Relaxed structures from a DFT study of a free-standing (0001) film of 6 cation layers cut from α (corundum, R-3c) Ga2O3; indexed on a 5.0 × 5.0 × 13.4 Å cell, with 1 H2O taken up on each face per 22 Å² cell

They can include metastable forms, forms that only their symmetry keeps from distorting, and reference structures, such as a clean host or a free molecule. Many lattices were held, and may come from another functional. Learned potentials proposed many of the starting structures, and made any amorphous part.

A film (12 Ga, 4 H and 20 O atoms), relaxed in r2SCAN+rVV10:
36
Lattice="4.9907 0 0 2.4954 4.3221 0 0 0 31" pbc="T T F"
H 4.389 0.405 6.979
O 0.144 0.021 7.449
H 1.659 2.292 9.014
Ga 5.003 0.169 9.227
O 6.627 2.851 9.808
O 4.004 1.529 9.931
O 1.694 0.134 9.968
Ga 4.89 2.915 10.805
Ga 2.494 1.401 11.221
O 5.758 1.587 12.144
O 5.748 4.181 12.131
O 3.412 2.854 12.157
Ga 4.991 0.006 12.966
Ga 5 2.87 13.572
O 4.237 1.301 14.379
O 6.727 3.009 14.399
O 4.008 4.311 14.372
Ga 2.495 1.429 15.193
Ga 2.49 4.308 15.803
O 3.238 0.121 16.6
O 0.98 1.427 16.618
O 3.253 2.739 16.623
Ga 4.995 2.873 17.425
Ga 2.479 1.428 18.031
O 4.214 1.485 18.841
O 6.485 2.883 18.852
O 4.233 4.172 18.869
Ga 2.517 4.284 19.778
Ga 4.9 2.793 20.193
O 3.215 2.957 21.031
O 5.657 1.333 21.067
O 5.824 4.265 21.192
Ga 2.344 1.517 21.772
H 6.32 4.005 21.985
O 2.533 1.563 23.551
H 1.831 1.104 24.021

A film (12 Ga, 4 H and 20 O atoms), relaxed in r2SCAN+rVV10:
36
Lattice="4.9907 0 0 2.4954 4.3221 0 0 0 31" pbc="T T F"
H 4.373 0.449 7
O 0.127 0.065 7.47
H 1.642 2.329 9.037
Ga 4.986 0.206 9.249
O 6.61 2.889 9.831
O 1.677 0.171 9.992
O 3.988 1.566 9.956
Ga 4.874 2.952 10.829
Ga 2.478 1.439 11.244
O 5.743 1.625 12.169
O 3.397 2.893 12.182
O 5.733 4.219 12.156
Ga 4.976 0.045 12.992
Ga 4.988 2.91 13.598
O 1.501 0.029 14.4
O 4.225 1.341 14.406
O 6.715 3.049 14.427
Ga 2.483 1.47 15.222
Ga 4.975 0.027 15.831
O 3.228 0.163 16.63
O 0.969 1.469 16.648
O 3.243 2.781 16.652
Ga 4.985 2.916 17.455
Ga 2.469 1.472 18.063
O 4.203 1.529 18.874
O 6.477 2.928 18.883
O 4.222 4.215 18.899
Ga 0.013 0.007 19.814
Ga 4.89 2.837 20.222
O 5.651 1.38 21.098
O 3.207 3.004 21.07
O 5.811 4.309 21.22
Ga 2.334 1.561 21.809
H 6.291 4.039 22.02
O 2.353 1.463 23.595
H 3.054 1.982 24

A film (12 Ga, 4 H and 20 O atoms), relaxed in r2SCAN+rVV10:
36
Lattice="4.9907 0 0 2.4954 4.3221 0 0 0 30.9" pbc="T T F"
H 6.908 3.814 6.983
O 0.113 0.023 7.388
H 3.678 1.747 8.957
Ga 2.642 4.229 9.172
O 4.154 1.481 9.761
O 1.821 0.088 9.879
O 1.768 2.785 9.907
Ga 5.076 2.952 10.754
Ga 2.468 1.46 11.164
O 5.744 1.576 12.078
O 3.489 2.863 12.092
O 5.763 4.261 12.105
Ga 2.508 4.318 12.915
Ga 4.982 2.876 13.521
O 4.241 1.311 14.348
O 6.725 3.009 14.325
O 4.001 4.321 14.327
Ga 2.493 1.44 15.144
Ga 4.981 0.002 15.754
O 3.233 0.131 16.55
O 0.978 1.443 16.572
O 3.244 2.755 16.573
Ga 4.987 2.889 17.377
Ga 2.47 1.445 17.984
O 4.205 1.502 18.794
O 6.479 2.9 18.807
O 4.224 4.187 18.82
Ga 2.509 4.301 19.734
Ga 4.892 2.809 20.144
O 5.652 1.351 21.019
O 3.21 2.976 20.992
O 5.814 4.28 21.137
Ga 2.336 1.532 21.726
H 6.289 4.014 21.941
O 2.37 1.413 23.511
H 3.059 1.947 23.917
